Relaxed point defects in Zn2CuAlSe4 (I-4)

Each is one defect in a periodic cell, named by the atoms that it adds and removes. Nearby atoms may have rearranged, and its site needn't be the most stable one. Unless it was free, the lattice is the bulk crystal's, which may come from another functional.

One Se vacancy (Al8Cu8Se31Zn16), relaxed in r2SCAN:
63
Lattice="-11.2287 0 0 0 -11.2287 0 16.8431 16.8431 11.2491" pbc="T T T"
Al -2.771 -8.445 0.045
Zn -5.629 -5.655 0.03
Zn 0.022 -5.657 0.033
Al -8.413 -2.793 0.027
Al -2.785 -2.805 0.014
Zn -5.624 -0.016 0.014
Al -8.514 -8.638 0.215
Zn 0.133 0.049 0.158
Se -7.086 -7.092 1.442
Se -4.18 -4.187 1.433
Se 1.458 -4.207 1.426
Se -1.416 -1.402 1.443
Se -7.203 -1.269 1.441
Se -4.169 1.402 1.43
Se -1.337 -7.135 1.47
Cu 2.043 0.757 1.93
Zn 0.257 2.542 2.666
Cu -2.759 -5.642 2.79
Cu 2.821 -5.633 2.829
Zn -5.678 -2.728 2.793
Cu -2.803 -0.004 2.84
Zn 0.04 -2.791 2.85
Zn -5.619 2.785 2.864
Se 1.437 -1.208 4.086
Se 4.146 1.319 4.149
Se -1.365 -4.26 4.217
Se 4.217 -4.234 4.208
Se -4.231 -1.355 4.226
Se -1.341 1.361 4.182
Se 1.415 4.181 4.183
Se -4.201 4.251 4.22
Zn 2.791 -2.728 5.559
Al 0.017 -0.011 5.614
Al 5.576 0.026 5.607
Zn -2.776 2.797 5.619
Zn 2.845 2.783 5.623
Al 0.029 5.574 5.606
Al 5.624 5.625 5.621
Zn -2.801 8.415 5.624
Se 4.273 4.218 7.042
Se 9.888 4.208 7.047
Se 1.391 7.014 7.011
Se 6.984 7.01 7.044
Se 4.258 9.83 7.046
Se 9.884 9.819 7.042
Se 1.371 1.384 7.05
Se 6.995 1.37 7.051
Zn 8.444 5.617 8.444
Cu 5.637 2.801 8.456
Cu 11.239 2.787 8.465
Zn 2.849 5.626 8.461
Cu 5.622 8.424 8.466
Cu 11.246 8.396 8.456
Zn 2.81 11.22 8.458
Zn 8.418 11.161 8.498
Se 7.029 4.198 9.875
Se 12.656 4.171 9.853
Se 4.277 7.031 9.921
Se 9.796 7.061 9.883
Se 12.665 9.756 9.877
Se 4.225 12.652 9.869
Se 9.813 12.66 9.87
Se 7.057 9.676 9.952
